Relaxed crystal structures

Pt3Sb2 (Ibam), relaxed in r2SCAN+rVV10:
{"group": "Ibam", "cell": {"a": 6.509, "b": 10.972, "c": 5.335}, "sites": [["Pt", "4a", 0, 0, 0.25], ["Pt", "8j", 0.1284, 0.3904, 0], ["Sb", "8j", 0.2391, 0.155, 0]]}

MgPt7Si2 (I4/mmm), relaxed in r2SCAN+rVV10:
{"group": "I4/mmm", "cell": {"a": 3.957, "c": 19.459}, "sites": [["Mg", "2a", 0, 0, 0], ["Pt", "2b", 0, 0, 0.5], ["Pt", "4d", 0, 0.5, 0.25], ["Pt", "8g", 0, 0.5, 0.1031], ["Si", "4e", 0, 0, 0.326]]}

Pt2Ge (P-62m), relaxed in r2SCAN+rVV10:
{"group": "P-62m", "cell": {"a": 6.704, "c": 3.535}, "sites": [["Pt", "3f", 0.3797, 0, 0], ["Pt", "3g", 0.7184, 0, 0.5], ["Ge", "1a", 0, 0, 0], ["Ge", "2d", "1/3", "2/3", 0.5]]}

Pt2Ge (P-62m), relaxed in optB86b-vdW:
{"group": "P-62m", "cell": {"a": 6.795, "c": 3.498}, "sites": [["Pt", "3f", 0.3776, 0, 0], ["Pt", "3g", 0.7154, 0, 0.5], ["Ge", "1a", 0, 0, 0], ["Ge", "2d", "1/3", "2/3", 0.5]]}

HfPt2 (Cmcm), relaxed in r2SCAN+rVV10:
{"group": "Cmcm", "cell": {"a": 4.376, "b": 8.57, "c": 5.436}, "sites": [["Hf", "4c", 0, 0.3069, 0.25], ["Pt", "4a", 0, 0, 0], ["Pt", "4c", 0, 0.6232, 0.25]]}

Ca3PdPt8 (R3m), relaxed in r2SCAN+rVV10:
{"group": "R3m", "cell": {"a": 5.331, "c": 26.088}, "sites": [["Ca", "3a", 0, 0, 0], ["Ca", "3a", 0, 0, 0.1296], ["Ca", "3a", 0, 0, 0.5131], ["Pd", "3a", 0, 0, 0.6363], ["Pt", "3a", 0, 0, 0.3173], ["Pt", "3a", 0, 0, 0.8176], ["Pt", "9b", 0.1667, 0.8333, 0.4005], ["Pt", "9b", 0.167, 0.833, 0.9011]]}

SrPtCd (Pnma), relaxed in r2SCAN+rVV10:
{"group": "Pnma", "cell": {"a": 7.493, "b": 4.456, "c": 8.561}, "sites": [["Sr", "4c", 0.0288, 0.25, 0.181], ["Pt", "4c", 0.2706, 0.25, 0.8777], ["Cd", "4c", 0.1444, 0.25, 0.566]]}

CaPtCd (Pnma), relaxed in r2SCAN+rVV10:
{"group": "Pnma", "cell": {"a": 7.195, "b": 4.274, "c": 8.476}, "sites": [["Ca", "4c", 0.0352, 0.25, 0.1771], ["Pt", "4c", 0.2581, 0.25, 0.8718], ["Cd", "4c", 0.1416, 0.25, 0.5628]]}

LaPtAu (Pmma), relaxed in r2SCAN+rVV10:
{"group": "Pmma", "cell": {"a": 13.294, "b": 3.934, "c": 7.712}, "sites": [["La", "2e", 0.25, 0, 0.1824], ["La", "4i", 0.0549, 0, 0.7539], ["Pt", "2e", 0.25, 0, 0.5613], ["Pt", "4j", 0.0941, 0.5, 0.0697], ["Au", "2f", 0.25, 0.5, 0.8206], ["Au", "4j", 0.11, 0.5, 0.4385]]}

Nb2Pt3 (Immm), relaxed in r2SCAN+rVV10:
{"group": "Immm", "cell": {"a": 2.788, "b": 4.009, "c": 14.224}, "sites": [["Nb", "4i", 0, 0, 0.3935], ["Pt", "2a", 0, 0, 0], ["Pt", "4i", 0, 0, 0.1978]]}
